Relaxed structures: Pnma LaScO3(001) on Pm-3m BaZrO3(110)

1 cell of LaScO3(001) on 2 of BaZrO3(110), with [100] along [1-10]; the film is strained by +3.8% and +2.5% in the plane and −2.3% along its normal. The learned potential PET-MAD placed the film on the substrate, for up to three pairs of terminations. DFT then relaxed up to 6 Å on each side of the interface, with the rest of the substrate held and the rest of the film rigid, and the same atoms of each slab alone.

The interface (14 Ba, 14 La, 84 O, 14 Sc and 14 Zr atoms), relaxed in r2SCAN+rVV10:
140
Lattice="0 5.9322 0 -8.3894 0 0 0 0 53.76" pbc="T T F"
O -6.289 4.788 7.334
O -2.095 4.788 7.334
Ba -8.388 0.053 8.328
Ba -4.193 0.053 8.328
O -8.386 2.798 8.276
O -4.192 2.798 8.276
Zr -6.291 3.191 8.401
Zr -2.096 3.191 8.401
O -6.291 1.334 9.722
O -2.096 1.334 9.722
O -6.294 4.259 10.048
O -2.099 4.259 10.048
Zr -6.292 0.036 11.332
Zr -2.097 0.036 11.332
O -4.194 5.914 11.331
O 0.001 5.914 11.331
Ba -4.194 2.973 11.378
Ba 0.001 2.973 11.378
O -6.292 1.483 12.83
O -2.097 1.483 12.83
O -6.292 4.449 12.83
O -2.097 4.449 12.83
Ba -4.195 0 14.313
Ba 0 0 14.313
Zr -6.292 2.966 14.313
O -4.195 2.966 14.313
Zr -2.097 2.966 14.313
O 0 2.966 14.313
O -6.292 1.483 15.796
O -2.097 1.483 15.796
O -6.292 4.449 15.796
O -2.097 4.449 15.796
Zr -6.292 0 17.279
O -4.195 0 17.279
Zr -2.097 0 17.279
O 0 0 17.279
Ba -4.195 2.966 17.279
Ba 0 2.966 17.279
O -6.292 1.483 18.762
O -2.097 1.483 18.762
O -6.292 4.449 18.762
O -2.097 4.449 18.762
Ba -4.195 0 20.245
Ba 0 0 20.245
Zr -6.292 2.966 20.245
O -4.195 2.966 20.245
Zr -2.097 2.966 20.245
O 0 2.966 20.245
O -6.292 1.483 21.728
O -2.097 1.483 21.728
O -6.292 4.449 21.728
O -2.097 4.449 21.728
O 0 0.021 23.098
Ba -4.195 2.981 23.196
Ba 0 2.956 23.17
Zr -6.315 5.928 23.217
Zr -2.075 5.928 23.216
O -4.195 5.931 23.283
O -6.447 4.391 24.64
O -1.942 4.389 24.639
O -6.42 1.436 24.757
O -1.972 1.435 24.757
O -4.195 2.935 25.935
Ba -4.196 0.087 26.143
Ba -0.001 5.884 26.127
Zr -6.274 2.985 26.2
Zr -2.117 2.985 26.199
O -0.001 2.941 26.572
O -5.976 4.57 27.489
O -2.417 4.57 27.487
O -5.986 1.718 27.85
O -2.404 1.719 27.851
O -0.002 0.212 28.702
La -4.193 3.221 28.939
La -0.001 2.636 29.135
Sc -6.314 5.897 29.056
Sc -2.077 5.896 29.056
O -4.196 5.678 29.542
O -1.63 4.148 30.176
O -6.769 4.153 30.179
O -6.704 1.204 30.7
O -1.691 1.2 30.702
O -4.197 2.75 31.231
La -8.388 5.616 31.68
Sc -2.098 2.949 31.811
Sc -6.294 2.951 31.809
La -4.194 0.288 31.896
O -0.003 3.149 32.339
O -5.821 4.697 32.924
O -2.57 4.692 32.929
O -5.826 1.73 33.441
O -2.582 1.718 33.433
O -8.385 0.206 34.011
La -4.199 3.244 34.463
Sc -6.289 5.918 34.566
Sc -2.095 5.917 34.563
La -8.386 2.656 34.668
O -4.201 5.701 35.119
O -6.759 4.171 35.692
O -1.618 4.176 35.699
O -6.756 1.205 36.211
O -1.613 1.214 36.202
O -4.2 2.739 36.783
La -8.383 5.62 37.234
Sc -6.292 2.949 37.335
Sc -2.098 2.95 37.337
La -4.197 0.279 37.438
O -8.386 3.172 37.892
O -5.825 4.697 38.461
O -2.574 4.688 38.467
O -5.826 1.73 38.984
O -2.582 1.718 38.976
O -8.385 0.206 39.553
La -4.199 3.244 40.006
Sc -6.289 5.918 40.109
Sc -2.095 5.917 40.106
La -8.386 2.656 40.211
O -4.201 5.701 40.662
O -6.759 4.171 41.234
O -1.618 4.176 41.241
O -6.785 1.232 41.737
O -1.6 1.235 41.73
O -4.194 2.749 42.352
La -8.388 5.613 42.754
Sc -6.29 2.937 42.877
Sc -2.099 2.936 42.877
La -4.196 0.327 43.022
O -8.389 3.193 43.439
O -5.994 4.807 43.818
O -2.4 4.804 43.817
O -5.837 1.742 44.563
O -2.552 1.74 44.561
O 0 0.262 45.338
Sc -6.277 5.727 45.536
Sc -2.111 5.726 45.534
La -8.386 2.844 45.705
La -4.193 3.236 45.698
O -4.195 5.634 45.816
O -6.468 3.928 46.446
O -1.917 3.926 46.443

The strained slab of Pnma LaScO3(001) alone (14 La, 42 O and 14 Sc atoms), relaxed in r2SCAN+rVV10:
70
Lattice="0 5.9322 0 -8.3894 0 0 0 0 32" pbc="T T F"
O -6.115 1.953 6.893
O -2.275 1.953 6.894
O 0 0.25 7.54
La -4.195 3.064 7.63
La -0.001 2.654 7.661
Sc -6.308 0.161 7.801
Sc -2.082 0.16 7.8
O -4.195 5.646 8.015
O -6.72 4.147 8.758
O -1.675 4.145 8.758
O -6.579 1.077 9.524
O -1.809 1.078 9.522
O -4.196 2.721 9.906
La -8.388 5.569 10.321
Sc -6.29 2.953 10.455
Sc -2.101 2.951 10.456
La -4.194 0.272 10.567
O -0.002 3.129 10.947
O -5.823 4.667 11.591
O -2.567 4.663 11.596
O -5.826 1.725 12.103
O -2.582 1.712 12.096
O -8.385 0.201 12.673
La -4.199 3.239 13.126
Sc -6.288 5.912 13.229
Sc -2.095 5.912 13.226
La -8.386 2.651 13.331
O -4.201 5.696 13.782
O -6.759 4.166 14.354
O -1.618 4.171 14.361
O -6.756 1.2 14.874
O -1.613 1.208 14.864
O -4.2 2.733 15.445
La -8.383 5.615 15.896
Sc -6.291 2.944 15.998
Sc -2.097 2.944 15.999
La -4.197 0.273 16.1
O -8.386 3.167 16.554
O -5.825 4.691 17.124
O -2.574 4.682 17.13
O -5.826 1.725 17.646
O -2.582 1.712 17.639
O -8.385 0.201 18.216
La -4.199 3.239 18.668
Sc -6.288 5.912 18.772
Sc -2.095 5.912 18.769
La -8.386 2.651 18.873
O -4.201 5.696 19.325
O -6.759 4.166 19.897
O -1.618 4.171 19.904
O -6.785 1.226 20.4
O -1.6 1.229 20.393
O -4.194 2.743 21.015
La -8.388 5.607 21.417
Sc -6.29 2.931 21.539
Sc -2.098 2.931 21.539
La -4.196 0.322 21.685
O -8.388 3.187 22.102
O -5.994 4.802 22.48
O -2.4 4.799 22.48
O -5.837 1.737 23.226
O -2.552 1.734 23.224
O 0 0.257 24.001
Sc -6.277 5.722 24.199
Sc -2.111 5.72 24.196
La -8.386 2.838 24.368
La -4.192 3.231 24.36
O -4.194 5.628 24.478
O -6.468 3.923 25.108
O -1.917 3.921 25.105

The interface (14 Ba, 14 La, 84 O, 14 Sc and 14 Zr atoms), relaxed in r2SCAN+rVV10:
140
Lattice="0 5.9322 0 -8.3894 0 0 0 0 53.76" pbc="T T F"
O -6.289 4.788 7.27
O -2.095 4.788 7.27
O -8.386 2.798 8.212
O -4.192 2.798 8.212
Ba -8.388 0.053 8.265
Ba -4.193 0.053 8.265
Zr -6.291 3.191 8.337
Zr -2.096 3.191 8.337
O -6.291 1.334 9.658
O -2.096 1.334 9.658
O -6.294 4.259 9.984
O -2.099 4.259 9.984
Zr -6.292 0.036 11.268
Zr -2.097 0.036 11.268
Ba -4.194 2.973 11.314
Ba 0.001 2.973 11.314
O -4.194 5.914 11.267
O 0.001 5.914 11.267
O -6.292 1.483 12.766
O -2.097 1.483 12.766
O -6.292 4.449 12.766
O -2.097 4.449 12.766
Ba -4.195 0 14.249
Ba 0 0 14.249
Zr -6.292 2.966 14.249
O -4.195 2.966 14.249
Zr -2.097 2.966 14.249
O 0 2.966 14.249
O -6.292 1.483 15.732
O -2.097 1.483 15.732
O -6.292 4.449 15.732
O -2.097 4.449 15.732
Zr -6.292 0 17.215
O -4.195 0 17.215
Zr -2.097 0 17.215
O 0 0 17.215
Ba -4.195 2.966 17.215
Ba 0 2.966 17.215
O -6.292 1.483 18.698
O -2.097 1.483 18.698
O -6.292 4.449 18.698
O -2.097 4.449 18.698
Ba -4.195 0 20.181
Ba 0 0 20.181
Zr -6.292 2.966 20.181
O -4.195 2.966 20.181
Zr -2.097 2.966 20.181
O 0 2.966 20.181
O -6.292 1.483 21.664
O -2.097 1.483 21.664
O -6.292 4.449 21.664
O -2.097 4.449 21.664
O 0 5.909 23.035
Ba -8.389 2.98 23.107
Ba -4.195 2.956 23.133
Zr -6.314 0.006 23.153
O -4.194 0 23.218
Zr -2.075 0.006 23.152
O -6.446 1.542 24.575
O -1.942 1.541 24.575
O -6.416 4.496 24.694
O -1.971 4.496 24.693
O -4.193 2.995 25.874
Ba 0 0.05 26.061
Zr -6.272 2.947 26.137
Zr -2.115 2.947 26.136
Ba -4.193 5.846 26.078
O -8.388 2.99 26.507
O -5.975 1.358 27.422
O -2.412 1.359 27.423
O -5.986 4.21 27.789
O -2.401 4.211 27.787
O -8.388 5.717 28.637
La -4.189 2.708 28.875
Sc -6.312 0.033 28.991
Sc -2.073 0.033 28.991
La -8.386 3.295 29.071
O -4.193 0.251 29.477
O -6.763 1.777 30.114
O -1.628 1.78 30.113
O -6.702 4.726 30.636
O -1.685 4.728 30.637
O -4.194 3.179 31.166
La -8.386 0.314 31.616
Sc -6.29 2.978 31.745
Sc -2.095 2.98 31.746
La -4.191 5.642 31.831
O 0 2.779 32.275
O -5.816 1.232 32.86
O -2.567 1.236 32.865
O -5.822 4.198 33.376
O -2.579 4.211 33.369
O -8.381 5.723 33.946
La -4.195 2.685 34.398
Sc -6.285 0.011 34.502
Sc -2.091 0.011 34.499
La -8.382 3.273 34.603
O -4.197 0.228 35.055
O -6.755 1.757 35.627
O -1.614 1.752 35.634
O -6.752 4.724 36.147
O -1.609 4.715 36.137
O -4.196 3.19 36.718
La -8.379 0.308 37.169
Sc -6.288 2.979 37.271
Sc -2.094 2.979 37.272
La -4.193 5.65 37.373
O -8.382 2.757 37.827
O -5.822 1.232 38.397
O -2.57 1.241 38.403
O -5.822 4.198 38.919
O -2.579 4.211 38.912
O -8.381 5.723 39.489
La -4.195 2.685 39.941
Sc -6.285 0.011 40.045
Sc -2.091 0.011 40.042
La -8.382 3.273 40.146
O -4.197 0.228 40.598
O -6.755 1.757 41.17
O -1.614 1.752 41.177
O -1.544 4.701 41.629
O -6.745 4.74 41.714
O -4.229 3.129 42.239
La -8.366 0.315 42.761
Sc -6.263 3.008 42.806
Sc -2.104 2.974 42.787
La -4.219 5.733 42.906
O -8.383 2.782 43.366
O -5.999 1.137 43.817
O -2.475 1.371 44.088
O -2.762 4.383 44.131
O -5.886 4.156 44.584
O -8.379 5.691 45.271
Sc -6.198 0.233 45.566
La -4.057 2.73 45.612
La -8.176 3.194 45.629
Sc -2.191 5.555 45.586
O -4.134 0.268 45.941
O -6.396 2 46.46
O -1.982 3.757 46.511

The strained slab of Pnma LaScO3(001) alone (14 La, 42 O and 14 Sc atoms), relaxed in r2SCAN+rVV10:
70
Lattice="0 5.9322 0 -8.3894 0 0 0 0 32" pbc="T T F"
O -2.182 2.204 6.771
O -6.165 3.974 6.809
O -0.049 5.692 7.344
La -4.388 2.775 7.638
Sc -1.988 0.401 7.695
La -0.12 3.232 7.688
Sc -6.373 5.734 7.703
O -4.196 0.269 8.003
O -6.691 1.801 8.687
O -1.422 1.584 9.149
O -1.761 4.613 9.181
O -6.572 4.816 9.446
O -4.195 3.154 9.921
La -8.338 0.23 10.371
Sc -6.306 2.958 10.466
Sc -2.086 2.99 10.49
La -4.197 5.651 10.499
O -8.349 2.867 11.011
O -5.855 1.209 11.548
O -2.624 1.252 11.636
O -5.82 4.201 12.107
O -2.576 4.214 12.1
O -8.379 5.726 12.677
La -4.193 2.688 13.129
Sc -6.282 0.014 13.233
Sc -2.088 0.014 13.23
La -8.38 3.276 13.334
O -4.195 0.231 13.786
O -6.753 1.76 14.358
O -1.612 1.755 14.365
O -6.75 4.727 14.878
O -1.607 4.718 14.868
O -4.193 3.193 15.449
La -8.377 0.311 15.9
Sc -6.285 2.982 16.001
Sc -2.091 2.982 16.003
La -4.191 5.653 16.104
O -8.38 2.76 16.558
O -5.819 1.235 17.128
O -2.568 1.244 17.134
O -5.82 4.201 17.65
O -2.576 4.214 17.642
O -8.379 5.726 18.22
La -4.193 2.688 18.672
Sc -6.282 0.014 18.776
Sc -2.088 0.014 18.773
La -8.38 3.276 18.877
O -4.195 0.231 19.329
O -6.753 1.76 19.901
O -1.612 1.755 19.908
O -6.743 4.743 20.445
O -1.541 4.704 20.36
O -4.226 3.132 20.97
La -8.364 0.318 21.491
Sc -6.261 3.011 21.537
Sc -2.101 2.977 21.517
La -4.217 5.736 21.637
O -8.381 2.785 22.097
O -5.997 1.14 22.548
O -2.473 1.374 22.818
O -2.76 4.386 22.861
O -5.884 4.159 23.315
O -8.377 5.694 24.002
Sc -6.196 0.236 24.297
La -4.055 2.733 24.342
Sc -2.189 5.558 24.317
La -8.174 3.197 24.359
O -4.132 0.271 24.671
O -6.393 2.003 25.191
O -1.98 3.76 25.242
